Relaxed structures from a DFT study of these cases:
- MoO2Cl2 adsorbed on a full inhibitor layer of butyl(dimethylamino)dimethylsilane (bound by SiMe2(nBu)(NMe2) + H* → SiC6H15* + C2H7N; 2.7 per nm²) on amorphous Al2O3 with 7.2 OH per nm²
- the reaction O-[C6H15Si]* + MoO2Cl2 → O-MoOCl2(O[C6H15Si])* at a full inhibitor layer of butyl(dimethylamino)dimethylsilane (bound by SiMe2(nBu)(NMe2) + H* → SiC6H15* + C2H7N; 2.7 per nm²) on amorphous Al2O3 with 7.2 OH per nm²
- the reaction O-H* + MoO2Cl2 → O-MoO2Cl* + HCl at a full inhibitor layer of butyl(dimethylamino)dimethylsilane (bound by SiMe2(nBu)(NMe2) + H* → SiC6H15* + C2H7N; 2.7 per nm²) on amorphous Al2O3 with 7.2 OH per nm²
- MoO2Cl2 adsorbed on a full inhibitor layer of butyl(dimethylamino)dimethylsilane (bound by SiMe2(nBu)(NMe2) + H* → SiC6H15* + C2H7N; 2.7 per nm²), less one molecule per cell, on amorphous Al2O3 with 7.2 OH per nm²
- the reaction O-H* + MoO2Cl2 → O-MoO2Cl* + HCl at a full inhibitor layer of butyl(dimethylamino)dimethylsilane (bound by SiMe2(nBu)(NMe2) + H* → SiC6H15* + C2H7N; 2.7 per nm²), less one molecule per cell, on amorphous Al2O3 with 7.2 OH per nm²
- the reaction O-[C6H15Si]* + MoO2Cl2 → O-MoOCl2(O[C6H15Si])* at a full inhibitor layer of butyl(dimethylamino)dimethylsilane (bound by SiMe2(nBu)(NMe2) + H* → SiC6H15* + C2H7N; 2.7 per nm²), less one molecule per cell, on amorphous Al2O3 with 7.2 OH per nm²

They can include metastable forms and reference structures, such as a clean host or a free molecule. Learned potentials proposed many of the starting structures, and made any amorphous part.

A slab (Al36C12Cl2H42MoO63Si2), relaxed in r2SCAN+rVV10 with the first 52 atoms held:
158
Lattice="10.3634 0 0 -0.0736 10.699 0 0 0 30" pbc="T T F"
H 0.559 4.656 6
H 9.607 0.713 6.199
H 5.632 10.403 6.731
O 0.467 5.129 6.829
O 9.748 10.666 6.761
H 9.216 6.821 7.071
O 5.081 10.394 7.52
H 5.85 3.325 7.611
H 1.074 0.032 7.696
O 8.667 6.339 7.703
O 9.895 2.857 7.856
O 7.309 9.059 7.923
O 7.394 1.112 8.008
O 5.21 2.731 8.013
O 2.407 3.369 8.13
Al 9.449 4.684 8.081
Al 1.776 5.05 8.104
O 2.843 6.349 8.106
Al 8.641 10.293 8.097
O 1.708 0.529 8.281
Al 1.059 2.227 8.485
Al 5.694 1.061 8.626
O 7.882 4.029 8.639
O 9.609 8.793 8.656
Al 8.473 2.212 8.85
Al 5.698 9.097 8.78
Al 8.071 7.672 8.858
O 3.776 9.044 9.201
Al 3.864 3.176 9.336
O 0.419 4.942 9.326
O 9.387 0.712 9.424
Al 3.141 7.388 9.432
O 4.031 1.361 9.509
O 6.329 7.542 9.528
Al 2.936 10.63 9.5
O 5.972 10.427 9.972
Al 6.879 4.149 10.114
O 0.801 2.328 10.245
O 5.134 4.168 10.174
Al 10.305 8.272 10.16
O 1.593 7.613 10.329
O 9.011 7.104 10.36
O 7.605 2.534 10.503
O 2.728 4.054 10.619
Al 0.226 0.58 10.739
O 4.096 6.629 10.674
Al 0.954 4.024 10.781
O 1.936 10.629 10.955
O 7.274 5.504 11.122
Al 5.875 6.843 11.183
O 9.971 9.604 11.252
Al 4.009 4.947 11.604
Al 5.888 10.114 11.638
Al 8.887 5.923 11.703
O 10.073 4.557 11.964
Al 8.001 1.815 12.091
Al 2 7.288 12.088
O 9.725 1.313 12.204
O 6.38 8.449 12.188
O 4.381 10.536 12.477
O 6.88 0.538 12.595
O 2.471 5.653 12.559
O 5.238 5.965 12.608
O 0.301 7.469 12.706
Al 2.545 10.395 12.708
O 4.484 3.602 12.801
Al 10.088 9.162 12.905
O 2.758 8.531 13.086
O 7.582 3.114 13.163
O 2.276 1.456 13.274
O 8.643 5.959 13.508
O 0.885 10.242 13.548
Al 0.367 1.232 13.72
Al 3.484 2.557 13.776
Al 6 3.334 13.808
Al 9.729 4.369 13.842
Al 7.081 8.51 13.868
Al 5.321 0.236 14.019
O 8.825 8.649 13.985
Al 2.273 5.404 14.295
Al 5.147 6.144 14.309
O 0.215 2.888 14.394
O 5.027 1.909 14.482
Al 9.984 7.074 14.467
O 0.576 5.533 14.557
O 2.579 3.718 14.795
O 6.51 7.136 14.762
O 6.555 9.966 14.797
O 9.38 0.85 14.921
H 1.621 3.348 14.852
O 6.034 4.719 14.921
O 3.516 6.549 14.853
O 3.764 10.09 14.859
Al 2.871 8.339 14.966
Al 7.646 5.631 15.074
O 8.642 4.169 15.324
O 1.035 8.026 15.267
Al 8.005 0.059 15.621
Al 9.193 2.524 15.755
H 3.669 10.34 15.79
O 8.849 6.762 15.896
O 7.476 1.698 16.129
H 1.007 8.024 16.237
O 3.147 8.452 16.695
H 6.847 1.997 16.792
H 9.191 6.718 16.799
H 4.984 2.761 17.021
O 8.346 9.761 17.004
H 3.8 4.971 17.099
H 6.278 8.044 17.072
H 5.238 0.094 17.278
O 9.942 2.461 17.293
H 2.49 2.834 17.385
H 1.244 5.027 17.369
H 6.027 4.026 17.704
H 5.451 6.625 17.73
C 5.117 3.444 17.867
C 5.66 7.686 17.897
C 3.896 4.344 17.994
H 8.412 5.081 17.962
Si 4.067 8.671 18.019
H 3.723 0.44 18.14
C 4.533 10.493 18.125
C 2.609 3.559 18.2
O 9.985 7.742 18.222
O 0.538 10.311 18.184
C 1.361 4.441 18.293
Mo 9.502 9.391 18.34
Si 10.177 3.42 18.587
H 5.254 2.842 18.771
C 8.661 4.495 18.849
H 4.031 5.034 18.834
H 6.247 7.759 18.817
H 5.183 0.012 19.029
H 2.707 2.964 19.117
H 7.802 3.851 19.064
H 1.493 5.17 19.101
H 2.031 8.494 19.282
C 3.057 8.195 19.523
H 3.027 7.1 19.592
H 8.767 5.182 19.691
H 0.803 1.618 19.99
C 0.056 2.402 20.132
H 0.164 6.929 20.068
Cl 8.532 9.742 20.346
H 9.488 1.921 20.44
H 5.055 6.462 20.552
H 5.596 8.911 20.655
H 3.336 9.897 20.816
C 3.447 8.808 20.873
H 0.383 3.039 20.958
Cl 0.247 6.658 21.328
C 4.863 8.482 21.347
C 5.128 6.99 21.506
H 2.737 8.472 21.637
H 6.127 6.805 21.905
H 4.403 6.537 22.188
H 5.034 8.981 22.306

A slab (Al36C12ClH41MoO63Si2), relaxed in r2SCAN+rVV10 with the first 52 atoms held:
156
Lattice="10.3634 0 0 -0.0736 10.699 0 0 0 30" pbc="T T F"
H 0.559 4.656 6
H 9.607 0.713 6.199
H 5.632 10.403 6.731
O 0.467 5.129 6.829
O 9.748 10.666 6.761
H 9.216 6.821 7.071
O 5.081 10.394 7.52
H 5.85 3.325 7.611
H 1.074 0.032 7.696
O 8.667 6.339 7.703
O 9.895 2.857 7.856
O 7.309 9.059 7.923
O 7.394 1.112 8.008
O 5.21 2.731 8.013
O 2.407 3.369 8.13
Al 9.449 4.684 8.081
Al 1.776 5.05 8.104
O 2.843 6.349 8.106
Al 8.641 10.293 8.097
O 1.708 0.529 8.281
Al 1.059 2.227 8.485
Al 5.694 1.061 8.626
O 7.882 4.029 8.639
O 9.609 8.793 8.656
Al 8.473 2.212 8.85
Al 5.698 9.097 8.78
Al 8.071 7.672 8.858
O 3.776 9.044 9.201
Al 3.864 3.176 9.336
O 0.419 4.942 9.326
O 9.387 0.712 9.424
Al 3.141 7.388 9.432
O 4.031 1.361 9.509
O 6.329 7.542 9.528
Al 2.936 10.63 9.5
O 5.972 10.427 9.972
Al 6.879 4.149 10.114
O 0.801 2.328 10.245
O 5.134 4.168 10.174
Al 10.305 8.272 10.16
O 1.593 7.613 10.329
O 9.011 7.104 10.36
O 7.605 2.534 10.503
O 2.728 4.054 10.619
Al 0.226 0.58 10.739
O 4.096 6.629 10.674
Al 0.954 4.024 10.781
O 1.936 10.629 10.955
O 7.274 5.504 11.122
Al 5.875 6.843 11.183
O 9.971 9.604 11.252
Al 4.009 4.947 11.604
Al 5.885 10.114 11.639
Al 8.888 5.923 11.7
O 10.071 4.555 11.961
Al 8 1.813 12.092
Al 2 7.288 12.088
O 9.724 1.312 12.206
O 6.378 8.451 12.191
O 4.381 10.538 12.483
O 6.878 0.537 12.599
O 2.472 5.654 12.56
O 5.237 5.963 12.607
O 0.298 7.465 12.697
Al 2.545 10.395 12.708
O 4.481 3.6 12.801
Al 10.091 9.16 12.904
O 2.756 8.532 13.086
O 7.579 3.114 13.161
O 2.278 1.454 13.281
O 8.64 5.957 13.5
O 0.885 10.242 13.548
Al 0.367 1.231 13.723
Al 3.485 2.556 13.781
Al 5.998 3.336 13.806
Al 9.726 4.367 13.837
Al 7.084 8.516 13.87
Al 5.33 0.236 14.025
O 8.827 8.647 13.981
Al 2.269 5.405 14.297
Al 5.144 6.148 14.308
O 0.215 2.89 14.391
O 5.03 1.909 14.487
Al 9.98 7.071 14.456
O 0.571 5.53 14.554
O 2.579 3.72 14.798
O 6.508 7.139 14.757
O 6.569 9.973 14.811
O 9.389 0.853 14.936
H 1.619 3.349 14.852
O 6.03 4.721 14.919
O 3.514 6.55 14.857
O 3.777 10.08 14.867
Al 2.862 8.338 14.972
Al 7.642 5.631 15.064
O 8.637 4.169 15.318
O 1.032 8.017 15.253
Al 8.018 0.06 15.647
Al 9.201 2.533 15.76
H 3.682 10.329 15.799
O 8.84 6.76 15.884
O 7.494 1.699 16.156
H 0.976 7.987 16.225
O 3.13 8.452 16.704
H 6.867 2.004 16.817
H 9.226 6.683 16.766
H 5.051 2.768 17.017
H 6.257 8.069 17.048
O 8.395 9.779 17.033
H 3.867 4.963 17.153
H 5.195 0.112 17.327
O 9.964 2.518 17.292
H 2.546 2.837 17.401
H 1.333 5.053 17.46
H 6.1 4.004 17.747
H 5.46 6.64 17.722
C 5.185 3.421 17.887
H 8.453 5.063 17.936
C 5.656 7.705 17.883
C 3.967 4.321 18.036
O 10.238 7.79 17.954
Si 4.048 8.662 18.027
O 0.621 10.398 18.123
H 3.658 0.42 18.165
C 2.677 3.538 18.235
C 4.482 10.491 18.16
Mo 9.658 9.373 18.264
C 1.438 4.427 18.359
Si 10.223 3.443 18.601
H 5.313 2.788 18.77
H 6.258 7.792 18.792
C 8.777 4.611 18.877
H 4.109 4.996 18.887
H 5.113 0.015 19.075
H 2.779 2.916 19.133
H 1.566 5.131 19.192
H 7.917 4.072 19.288
H 2.029 8.357 19.32
C 3.076 8.127 19.54
H 9.021 5.42 19.57
H 3.116 7.033 19.602
H 0.83 1.637 20.015
C 0.027 2.369 20.12
H 9.465 1.815 20.304
Cl 8.792 9.46 20.355
H 5.155 6.475 20.559
H 5.597 8.942 20.639
H 3.297 9.838 20.835
C 3.457 8.755 20.888
H 0.229 2.971 21.01
C 4.891 8.489 21.345
C 5.219 7.011 21.509
H 2.774 8.389 21.664
H 6.231 6.87 21.894
H 4.525 6.533 22.205
H 5.055 9.002 22.298

A slab (Al36C12H42O61Si2), relaxed in r2SCAN+rVV10 with the first 52 atoms held:
153
Lattice="10.3634 0 0 -0.0736 10.699 0 0 0 30" pbc="T T F"
H 0.559 4.656 6
H 9.607 0.713 6.199
H 5.632 10.403 6.731
O 0.467 5.129 6.829
O 9.748 10.666 6.761
H 9.216 6.821 7.071
O 5.081 10.394 7.52
H 5.85 3.325 7.611
H 1.074 0.032 7.696
O 8.667 6.339 7.703
O 9.895 2.857 7.856
O 7.309 9.059 7.923
O 7.394 1.112 8.008
O 5.21 2.731 8.013
O 2.407 3.369 8.13
Al 9.449 4.684 8.081
Al 1.776 5.05 8.104
O 2.843 6.349 8.106
Al 8.641 10.293 8.097
O 1.708 0.529 8.281
Al 1.059 2.227 8.485
Al 5.694 1.061 8.626
O 7.882 4.029 8.639
O 9.609 8.793 8.656
Al 8.473 2.212 8.85
Al 5.698 9.097 8.78
Al 8.071 7.672 8.858
O 3.776 9.044 9.201
Al 3.864 3.176 9.336
O 0.419 4.942 9.326
O 9.387 0.712 9.424
Al 3.141 7.388 9.432
O 4.031 1.361 9.509
O 6.329 7.542 9.528
Al 2.936 10.63 9.5
O 5.972 10.427 9.972
Al 6.879 4.149 10.114
O 0.801 2.328 10.245
O 5.134 4.168 10.174
Al 10.305 8.272 10.16
O 1.593 7.613 10.329
O 9.011 7.104 10.36
O 7.605 2.534 10.503
O 2.728 4.054 10.619
Al 0.226 0.58 10.739
O 4.096 6.629 10.674
Al 0.954 4.024 10.781
O 1.936 10.629 10.955
O 7.274 5.504 11.122
Al 5.875 6.843 11.183
O 9.971 9.604 11.252
Al 4.009 4.947 11.604
Al 5.878 10.117 11.636
Al 8.893 5.926 11.706
O 10.069 4.552 11.96
Al 8.003 1.817 12.093
Al 1.994 7.281 12.082
O 9.722 1.309 12.205
O 6.367 8.453 12.191
O 4.379 10.545 12.484
O 6.862 0.556 12.587
O 2.478 5.656 12.567
O 5.236 5.972 12.618
O 0.287 7.441 12.681
Al 2.544 10.396 12.696
O 4.504 3.594 12.79
Al 10.094 9.141 12.901
O 2.748 8.533 13.073
O 7.605 3.116 13.181
O 2.289 1.441 13.287
O 8.629 5.931 13.515
O 0.884 10.235 13.537
Al 0.359 1.218 13.724
Al 3.502 2.548 13.765
Al 6.011 3.346 13.809
Al 9.702 4.349 13.839
Al 7.073 8.519 13.867
Al 5.359 0.246 14.014
O 8.819 8.616 13.958
Al 2.258 5.409 14.302
Al 5.145 6.155 14.32
O 0.209 2.881 14.378
O 5.048 1.916 14.493
Al 9.96 7.052 14.461
O 0.557 5.521 14.557
O 2.572 3.713 14.746
H 1.609 3.339 14.792
O 6.505 7.152 14.789
O 6.592 9.985 14.79
O 9.395 0.836 14.947
O 6.035 4.728 14.931
O 3.507 6.563 14.872
Al 2.848 8.349 14.947
O 3.833 10.043 14.872
Al 7.652 5.637 15.102
O 1.004 8.035 15.202
O 8.642 4.162 15.358
Al 7.992 10.675 15.694
Al 9.225 2.512 15.776
H 3.757 10.264 15.812
O 8.86 6.765 15.949
H 0.928 8.148 16.159
O 7.573 1.624 16.279
H 8.553 7.606 16.347
O 2.997 8.524 16.699
O 8.337 9.425 16.849
H 6.902 1.928 16.894
H 2.166 3.731 17.094
O 10.126 2.481 17.241
H 4.375 2.663 17.349
H 6.081 7.78 17.251
H 2.708 5.357 17.448
H 5.085 4.258 17.543
H 5.232 10.57 17.512
H 5.035 6.4 17.643
H 8.906 9.622 17.595
C 2.312 4.441 17.911
H 0.4 5.453 17.968
C 5.346 7.398 17.963
C 4.626 3.431 18.089
Si 3.877 8.553 18.063
C 4.54 10.295 18.318
H 3.811 0.338 18.351
H 8.098 4.556 18.412
C 0.953 4.719 18.572
Si 10.176 3.228 18.682
H 5.378 3.019 18.767
C 3.378 3.879 18.845
H 5.845 7.296 18.931
H 7.751 3.012 19.206
C 8.465 3.84 19.153
H 2.34 7.093 19.26
H 5.105 10.38 19.25
H 2.969 3.03 19.403
C 2.764 8.079 19.49
H 1.911 8.771 19.503
H 1.292 1.475 19.636
H 3.646 4.634 19.594
H 1.085 5.181 19.558
C 0.392 1.997 19.97
H 8.457 4.34 20.125
H 9.989 1.239 20.158
H 0.621 2.482 20.922
H 4.278 7.361 20.859
C 3.419 8.044 20.872
H 3.825 9.032 21.121
H 2.071 6.617 21.735
C 2.468 7.608 21.981
H 1.607 8.285 21.998
H 3.972 6.879 23.362
C 3.129 7.574 23.352
H 3.512 8.56 23.626
H 2.431 7.261 24.13

A slab (Al36C12Cl2H42MoO63Si2), relaxed in r2SCAN+rVV10 with the first 52 atoms held:
158
Lattice="10.3634 0 0 -0.0736 10.699 0 0 0 30" pbc="T T F"
H 0.559 4.656 6
H 9.607 0.713 6.199
H 5.632 10.403 6.731
O 0.467 5.129 6.829
O 9.748 10.666 6.761
H 9.216 6.821 7.071
O 5.081 10.394 7.52
H 5.85 3.325 7.611
H 1.074 0.032 7.696
O 8.667 6.339 7.703
O 9.895 2.857 7.856
O 7.309 9.059 7.923
O 7.394 1.112 8.008
O 5.21 2.731 8.013
O 2.407 3.369 8.13
Al 9.449 4.684 8.081
Al 1.776 5.05 8.104
O 2.843 6.349 8.106
Al 8.641 10.293 8.097
O 1.708 0.529 8.281
Al 1.059 2.227 8.485
Al 5.694 1.061 8.626
O 7.882 4.029 8.639
O 9.609 8.793 8.656
Al 8.473 2.212 8.85
Al 5.698 9.097 8.78
Al 8.071 7.672 8.858
O 3.776 9.044 9.201
Al 3.864 3.176 9.336
O 0.419 4.942 9.326
O 9.387 0.712 9.424
Al 3.141 7.388 9.432
O 4.031 1.361 9.509
O 6.329 7.542 9.528
Al 2.936 10.63 9.5
O 5.972 10.427 9.972
Al 6.879 4.149 10.114
O 0.801 2.328 10.245
O 5.134 4.168 10.174
Al 10.305 8.272 10.16
O 1.593 7.613 10.329
O 9.011 7.104 10.36
O 7.605 2.534 10.503
O 2.728 4.054 10.619
Al 0.226 0.58 10.739
O 4.096 6.629 10.674
Al 0.954 4.024 10.781
O 1.936 10.629 10.955
O 7.274 5.504 11.122
Al 5.875 6.843 11.183
O 9.971 9.604 11.252
Al 4.009 4.947 11.604
Al 5.879 10.119 11.635
Al 8.89 5.931 11.703
O 10.071 4.563 11.961
Al 8.008 1.808 12.095
Al 1.996 7.289 12.086
O 9.731 1.313 12.202
O 6.368 8.448 12.176
O 4.38 10.545 12.482
O 6.875 0.543 12.582
O 2.467 5.653 12.558
O 5.239 5.964 12.612
O 0.292 7.456 12.697
Al 2.547 10.395 12.708
O 4.479 3.603 12.814
Al 10.093 9.156 12.903
O 2.758 8.526 13.084
O 7.595 3.087 13.208
O 2.276 1.461 13.268
O 8.633 5.949 13.511
O 0.888 10.24 13.537
Al 0.378 1.224 13.727
Al 3.486 2.546 13.793
Al 5.995 3.345 13.813
Al 9.715 4.387 13.833
Al 7.07 8.517 13.844
Al 5.334 0.237 14.025
O 8.816 8.64 13.965
Al 2.26 5.409 14.29
Al 5.14 6.151 14.313
O 0.159 2.888 14.372
O 5.039 1.912 14.499
Al 9.973 7.081 14.475
O 0.563 5.541 14.565
O 2.57 3.723 14.791
O 6.5 7.155 14.767
O 6.57 9.967 14.776
O 9.339 0.835 14.885
H 1.636 3.345 14.892
O 6.034 4.731 14.93
O 3.505 6.549 14.861
O 3.783 10.068 14.861
Al 2.863 8.346 14.977
Al 7.642 5.668 15.097
O 1.015 8.064 15.23
O 8.627 4.193 15.351
Al 9.109 2.507 15.628
Al 7.988 10.631 15.668
H 3.626 10.385 15.766
O 8.86 6.786 15.94
H 0.886 8.285 16.163
O 7.562 1.592 16.269
H 8.579 7.631 16.356
Cl 1.775 0.803 16.729
O 3.109 8.448 16.718
O 8.398 9.408 16.826
H 6.899 1.849 16.913
H 3.191 4.862 17.118
H 5.633 10.241 17.094
O 10.007 2.565 17.174
H 0.737 5.197 17.186
H 6.237 7.545 17.232
H 4.989 6.293 17.379
H 2.389 3.442 17.693
H 8.784 9.687 17.662
C 5.413 7.182 17.852
H 4.401 0.324 18.028
C 2.62 4.482 17.974
Si 4.111 8.534 17.994
C 5.022 10.18 17.998
H 5.38 4.136 18.076
H 8.469 4.774 18.139
C 1.322 5.293 18.11
H 1.562 6.361 18.192
Mo 0.449 1.741 18.543
H 4.591 2.648 18.629
H 5.827 6.876 18.814
C 4.824 3.68 18.9
H 8.664 6.359 18.881
H 5.697 10.269 18.854
O 9.758 0.505 18.975
C 8.763 5.285 19.06
C 3.542 4.455 19.185
H 2.187 8.972 19.396
Si 0.154 4.85 19.507
H 3.788 5.479 19.481
C 3.103 8.395 19.576
O 0.179 3.165 19.68
H 2.781 7.357 19.711
Cl 2.359 1.196 19.788
H 5.479 3.654 19.774
H 8.068 5.006 19.855
H 3.028 3.995 20.035
H 5.796 8.261 20.544
H 4.016 9.944 20.78
C 3.758 8.885 20.874
H 0.572 6.66 21.114
C 0.625 5.568 21.154
H 4.789 7.037 21.29
C 5.007 8.112 21.288
H 1.64 5.295 21.446
H 3.029 8.83 21.693
H 10.305 5.228 21.935
C 5.523 8.536 22.657
H 5.758 9.603 22.669
H 6.428 7.993 22.934
H 4.773 8.356 23.43

A slab (Al36C12Cl2H42MoO63Si2), relaxed in r2SCAN+rVV10 with the first 52 atoms held:
158
Lattice="10.3634 0 0 -0.0736 10.699 0 0 0 30" pbc="T T F"
H 0.559 4.656 6
H 9.607 0.713 6.199
H 5.632 10.403 6.731
O 0.467 5.129 6.829
O 9.748 10.666 6.761
H 9.216 6.821 7.071
O 5.081 10.394 7.52
H 5.85 3.325 7.611
H 1.074 0.032 7.696
O 8.667 6.339 7.703
O 9.895 2.857 7.856
O 7.309 9.059 7.923
O 7.394 1.112 8.008
O 5.21 2.731 8.013
O 2.407 3.369 8.13
Al 9.449 4.684 8.081
Al 1.776 5.05 8.104
O 2.843 6.349 8.106
Al 8.641 10.293 8.097
O 1.708 0.529 8.281
Al 1.059 2.227 8.485
Al 5.694 1.061 8.626
O 7.882 4.029 8.639
O 9.609 8.793 8.656
Al 8.473 2.212 8.85
Al 5.698 9.097 8.78
Al 8.071 7.672 8.858
O 3.776 9.044 9.201
Al 3.864 3.176 9.336
O 0.419 4.942 9.326
O 9.387 0.712 9.424
Al 3.141 7.388 9.432
O 4.031 1.361 9.509
O 6.329 7.542 9.528
Al 2.936 10.63 9.5
O 5.972 10.427 9.972
Al 6.879 4.149 10.114
O 0.801 2.328 10.245
O 5.134 4.168 10.174
Al 10.305 8.272 10.16
O 1.593 7.613 10.329
O 9.011 7.104 10.36
O 7.605 2.534 10.503
O 2.728 4.054 10.619
Al 0.226 0.58 10.739
O 4.096 6.629 10.674
Al 0.954 4.024 10.781
O 1.936 10.629 10.955
O 7.274 5.504 11.122
Al 5.875 6.843 11.183
O 9.971 9.604 11.252
Al 4.009 4.947 11.604
Al 5.878 10.119 11.635
Al 8.89 5.931 11.703
O 10.07 4.563 11.961
Al 8.008 1.808 12.094
Al 1.996 7.288 12.086
O 9.73 1.312 12.202
O 6.367 8.448 12.176
O 4.38 10.544 12.482
O 6.875 0.542 12.583
O 2.467 5.653 12.558
O 5.239 5.964 12.612
O 0.292 7.457 12.697
Al 2.547 10.395 12.708
O 4.48 3.603 12.813
Al 10.092 9.156 12.903
O 2.756 8.527 13.085
O 7.596 3.086 13.21
O 2.276 1.459 13.269
O 8.633 5.949 13.511
O 0.887 10.24 13.537
Al 0.378 1.223 13.727
Al 3.487 2.545 13.792
Al 5.995 3.345 13.813
Al 9.714 4.387 13.833
Al 7.07 8.517 13.845
Al 5.334 0.237 14.026
O 8.816 8.64 13.966
Al 2.259 5.409 14.29
Al 5.14 6.151 14.313
O 0.158 2.888 14.372
O 5.04 1.912 14.498
Al 9.973 7.08 14.476
O 0.562 5.54 14.565
O 2.568 3.722 14.785
O 6.5 7.155 14.768
O 6.572 9.969 14.777
O 9.34 0.836 14.887
H 1.633 3.344 14.885
O 6.033 4.73 14.931
O 3.505 6.548 14.858
O 3.784 10.068 14.862
Al 2.864 8.345 14.976
Al 7.641 5.668 15.099
O 1.017 8.062 15.231
O 8.625 4.194 15.352
Al 9.109 2.508 15.628
Al 7.989 10.631 15.671
H 3.63 10.381 15.768
O 8.861 6.785 15.942
H 0.896 8.266 16.168
O 7.564 1.593 16.272
H 8.58 7.63 16.359
Cl 1.781 0.815 16.729
O 3.11 8.443 16.717
O 8.402 9.408 16.827
H 6.9 1.854 16.915
H 3.132 4.941 17.084
H 5.622 10.235 17.089
O 10.01 2.572 17.173
H 0.676 5.259 17.198
H 4.992 6.295 17.344
H 6.257 7.538 17.272
H 2.336 3.496 17.606
H 8.787 9.687 17.663
C 2.572 4.522 17.929
C 5.41 7.167 17.856
H 5.314 4.128 17.95
Si 4.111 8.523 17.996
C 5.025 10.166 18.002
H 4.407 0.311 18.052
C 1.276 5.325 18.114
H 8.434 4.76 18.187
H 1.517 6.39 18.228
Mo 0.449 1.746 18.542
H 4.523 2.639 18.494
C 4.778 3.661 18.782
H 5.788 6.828 18.821
H 5.715 10.242 18.847
H 8.633 6.347 18.926
O 9.757 0.509 18.966
C 3.515 4.445 19.122
C 8.737 5.273 19.104
H 3.781 5.455 19.446
H 2.181 8.963 19.386
Si 0.137 4.85 19.523
H 5.46 3.609 19.634
C 3.095 8.385 19.572
O 0.175 3.164 19.684
H 2.771 7.347 19.704
Cl 2.351 1.188 19.79
H 8.053 4.992 19.907
H 3.012 3.964 19.967
H 5.774 8.213 20.568
H 4.017 9.928 20.779
C 3.743 8.873 20.874
H 0.584 6.645 21.14
C 0.636 5.553 21.168
H 4.737 7.012 21.311
C 4.974 8.083 21.305
H 1.657 5.277 21.437
H 3.004 8.832 21.685
H -0.031 5.205 21.959
C 5.483 8.507 22.676
H 5.742 9.569 22.683
H 6.371 7.946 22.971
H 4.719 8.351 23.441
